Relaxed structures: Ni5As

Films of Ni5As with (110) faces were cut to different thicknesses. Each has the bulk's composition, and bare surfaces. The in-plane lattice was held at the bulk's, and all atoms relaxed.

Ni5As (C2/m), relaxed in PBEsol:
{"group": "C2/m", "cell": {"a": 5.028, "b": 6.933, "c": 7.544, "beta": 95.06}, "sites": [["As", "4i", 0.2401, 0, 0.1952], ["Ni", "4g", 0, 0.2045, 0], ["Ni", "4i", 0.184, 0.5, 0.1536], ["Ni", "4i", 0.2438, 0.5, 0.4903], ["Ni", "8j", 0.019, 0.2407, 0.6667]]}

Ni5As (C2/m), relaxed in r2SCAN+rVV10:
{"group": "C2/m", "cell": {"a": 5.022, "b": 6.932, "c": 7.541, "beta": 95.08}, "sites": [["As", "4i", 0.2401, 0, 0.1951], ["Ni", "4g", 0, 0.2046, 0], ["Ni", "4i", 0.1837, 0.5, 0.1542], ["Ni", "4i", 0.2441, 0.5, 0.4907], ["Ni", "8j", 0.0191, 0.2408, 0.6664]]}

The (110) surface of Ni5As (C2/m), 4.1 Å film, relaxed in r2SCAN:
12
Lattice="7.5758 -0.0072 0 -0.2298 4.2887 0 0 0 15.4002" pbc="T T F"
As 6.002 3.43 6.451
Ni 7.449 1.107 6.606
Ni 4.881 1.386 6.622
Ni 3.529 3.48 6.716
Ni 2.36 1.289 6.895
Ni 1.007 3.312 6.937
Ni 5.441 0.055 8.505
Ni 6.563 2.321 8.463
Ni 4.042 2.153 8.684
Ni 0.352 0.237 8.794
Ni 2.69 4.247 8.778
As 1.569 2.202 8.949

The (110) surface of Ni5As (C2/m), 4.1 Å film, relaxed in PBEsol:
12
Lattice="7.5437 0.0026 0 -0.2233 4.2762 0 0 0 15.4002" pbc="T T F"
As 6.024 3.446 6.467
Ni 7.451 1.146 6.604
Ni 4.899 1.401 6.628
Ni 3.546 3.486 6.723
Ni 2.379 1.306 6.889
Ni 1.025 3.331 6.922
Ni 5.39 0.044 8.511
Ni 6.52 2.295 8.478
Ni 4 2.14 8.677
Ni 0.318 0.204 8.796
Ni 2.647 4.225 8.772
As 1.521 2.18 8.933

The (110) surface of Ni5As (C2/m), 4.1 Å film, relaxed in r2SCAN+rVV10:
12
Lattice="7.5414 0.002 0 -0.2236 4.2743 0 0 0 15.4002" pbc="T T F"
As 5.993 3.423 6.448
Ni 7.42 1.122 6.604
Ni 4.863 1.386 6.621
Ni 3.519 3.473 6.718
Ni 2.353 1.29 6.898
Ni 1.01 3.309 6.932
Ni 5.413 0.059 8.503
Ni 6.533 2.314 8.468
Ni 4.024 2.151 8.682
Ni 0.346 0.227 8.796
Ni 2.68 4.238 8.779
As 1.55 2.2 8.952

The (110) surface of Ni5As (C2/m), 8.1 Å film, relaxed in r2SCAN:
24
Lattice="7.5758 -0.0072 0 -0.2298 4.2887 0 0 0 19.4595" pbc="T T F"
As 6.007 3.497 6.5
Ni -0.039 1.135 6.618
Ni 4.965 1.378 6.635
Ni 2.462 1.262 6.784
Ni 3.561 3.484 6.757
Ni 1.025 3.344 6.921
Ni 6.448 2.283 8.446
Ni 5.278 0.017 8.617
Ni 3.948 2.076 8.722
As 1.585 2.052 8.752
Ni 2.529 4.185 8.842
Ni 0.218 0.195 8.915
Ni 0.231 2.508 10.545
Ni 5.266 2.799 10.618
Ni 4.077 0.619 10.738
As 6.44 0.643 10.707
Ni 2.747 2.679 10.843
Ni 1.576 0.412 11.013
Ni 6.77 3.64 12.538
Ni 5.563 1.433 12.676
Ni 4.233 3.5 12.703
Ni 3.059 1.318 12.825
Ni 0.488 1.568 12.841
As 1.788 3.487 12.96

The (110) surface of Ni5As (C2/m), 8.1 Å film, relaxed in PBEsol:
24
Lattice="7.5437 0.0026 0 -0.2233 4.2762 0 0 0 19.4595" pbc="T T F"
As 6.046 3.513 6.532
Ni -0.001 1.177 6.628
Ni 4.986 1.395 6.649
Ni 2.494 1.288 6.782
Ni 3.592 3.493 6.761
Ni 1.063 3.377 6.902
Ni 6.427 2.27 8.477
Ni 5.263 0.023 8.634
As 1.563 2.057 8.74
Ni 3.938 2.079 8.723
Ni 2.528 4.185 8.832
Ni 0.222 0.179 8.906
Ni 0.228 2.517 10.554
Ni 5.243 2.79 10.628
Ni 4.056 0.619 10.737
As 6.431 0.641 10.719
Ni 2.731 2.675 10.826
Ni 1.567 0.428 10.983
Ni 6.708 3.598 12.558
Ni 5.5 1.41 12.677
Ni 4.179 3.481 12.698
Ni 3.008 1.303 12.811
Ni 0.452 1.518 12.832
As 1.725 3.461 12.928

The (110) surface of Ni5As (C2/m), 8.1 Å film, relaxed in r2SCAN+rVV10:
24
Lattice="7.5414 0.002 0 -0.2236 4.2743 0 0 0 19.4595" pbc="T T F"
As 6.02 3.493 6.514
Ni -0.024 1.156 6.621
Ni 4.959 1.381 6.645
Ni 2.469 1.272 6.786
Ni 3.569 3.481 6.76
Ni 1.043 3.354 6.91
Ni 6.422 2.271 8.466
Ni 5.257 0.019 8.625
As 1.567 2.055 8.748
Ni 3.933 2.075 8.725
Ni 2.526 4.178 8.838
Ni 0.22 0.183 8.906
Ni 0.23 2.511 10.553
Ni 5.242 2.792 10.622
Ni 4.059 0.621 10.735
As 6.425 0.642 10.712
Ni 2.735 2.677 10.834
Ni 1.57 0.425 10.994
Ni 6.725 3.617 12.55
Ni 5.523 1.424 12.673
Ni 4.199 3.49 12.699
Ni 3.032 1.315 12.814
Ni 0.474 1.538 12.838
As 1.748 3.477 12.945

The (110) surface of Ni5As (C2/m), 12.2 Å film, relaxed in r2SCAN:
36
Lattice="7.5758 -0.0072 0 -0.2298 4.2887 0 0 0 23.5188" pbc="T T F"
As 6.002 3.498 6.502
Ni -0.04 1.135 6.619
Ni 4.967 1.375 6.628
Ni 2.461 1.264 6.77
Ni 3.563 3.485 6.753
Ni 1.024 3.349 6.913
Ni 6.45 2.286 8.44
Ni 5.268 0.016 8.626
As 1.577 2.056 8.737
Ni 3.949 2.07 8.713
Ni 2.521 4.194 8.838
Ni 0.217 0.192 8.915
Ni 0.221 2.487 10.554
Ni 5.255 2.775 10.622
As 6.407 0.647 10.683
Ni 4.056 0.588 10.763
Ni 2.749 2.639 10.802
Ni 1.529 0.404 11.028
Ni 6.72 3.643 12.49
Ni 5.5 1.408 12.717
As 1.842 3.4 12.836
Ni 4.193 3.459 12.755
Ni 2.994 1.272 12.897
Ni 0.452 1.567 12.965
Ni 0.456 3.862 14.604
Ni 5.499 4.141 14.681
Ni 4.301 1.977 14.806
As 6.672 1.99 14.782
Ni 2.981 4.03 14.893
Ni 1.799 1.761 15.079
Ni 7.225 0.698 16.606
Ni 5.788 2.782 16.748
Ni 4.686 0.562 16.766
Ni 3.282 2.672 16.891
Ni 0.713 2.919 16.9
As 2.248 0.548 17.017

The (110) surface of Ni5As (C2/m), 12.2 Å film, relaxed in PBEsol:
36
Lattice="7.5437 0.0026 0 -0.2233 4.2762 0 0 0 23.5188" pbc="T T F"
As 6.025 3.5 6.531
Ni -0.014 1.159 6.629
Ni 4.975 1.38 6.643
Ni 2.48 1.274 6.776
Ni 3.58 3.481 6.761
Ni 1.049 3.364 6.904
Ni 6.43 2.265 8.47
Ni 5.252 0.014 8.638
As 1.559 2.053 8.735
Ni 3.938 2.066 8.719
Ni 2.52 4.185 8.837
Ni 0.223 0.17 8.913
Ni 0.224 2.488 10.566
Ni 5.237 2.768 10.632
As 6.391 0.647 10.687
Ni 4.038 0.589 10.765
Ni 2.739 2.638 10.798
Ni 1.523 0.412 11.017
Ni 6.697 3.633 12.502
Ni 5.48 1.408 12.721
As 1.828 3.399 12.832
Ni 4.181 3.457 12.754
Ni 2.983 1.277 12.886
Ni 0.452 1.555 12.953
Ni 0.453 3.873 14.606
Ni 5.476 4.137 14.682
Ni 4.281 1.979 14.8
As 6.661 1.993 14.784
Ni 2.967 4.032 14.881
Ni 1.789 1.78 15.048
Ni 7.171 0.682 16.615
Ni 5.739 2.771 16.743
Ni 4.639 0.565 16.757
Ni 3.244 2.666 16.875
Ni 0.69 2.884 16.89
As 2.195 0.546 16.988

The (110) surface of Ni5As (C2/m), 12.2 Å film, relaxed in r2SCAN+rVV10:
36
Lattice="7.5414 0.002 0 -0.2236 4.2743 0 0 0 23.5188" pbc="T T F"
As 6.008 3.484 6.518
Ni -0.03 1.144 6.625
Ni 4.956 1.368 6.643
Ni 2.463 1.263 6.78
Ni 3.565 3.472 6.762
Ni 1.038 3.346 6.91
Ni 6.426 2.269 8.462
Ni 5.249 0.013 8.637
As 1.564 2.052 8.741
Ni 3.936 2.064 8.722
Ni 2.521 4.181 8.842
Ni 0.222 0.176 8.912
Ni 0.224 2.488 10.565
Ni 5.235 2.768 10.631
As 6.393 0.646 10.688
Ni 4.042 0.59 10.765
Ni 2.741 2.637 10.803
Ni 1.526 0.413 11.018
Ni 6.691 3.631 12.501
Ni 5.475 1.406 12.716
As 1.823 3.397 12.831
Ni 4.175 3.454 12.754
Ni 2.982 1.275 12.888
Ni 0.451 1.553 12.954
Ni 0.453 3.866 14.607
Ni 5.473 4.137 14.677
Ni 4.28 1.98 14.797
As 6.652 1.991 14.777
Ni 2.967 4.03 14.882
Ni 1.791 1.775 15.056
Ni 7.178 0.698 16.609
Ni 5.753 2.78 16.739
Ni 4.651 0.571 16.757
Ni 3.261 2.675 16.875
Ni 0.705 2.897 16.894
As 2.209 0.56 17.001
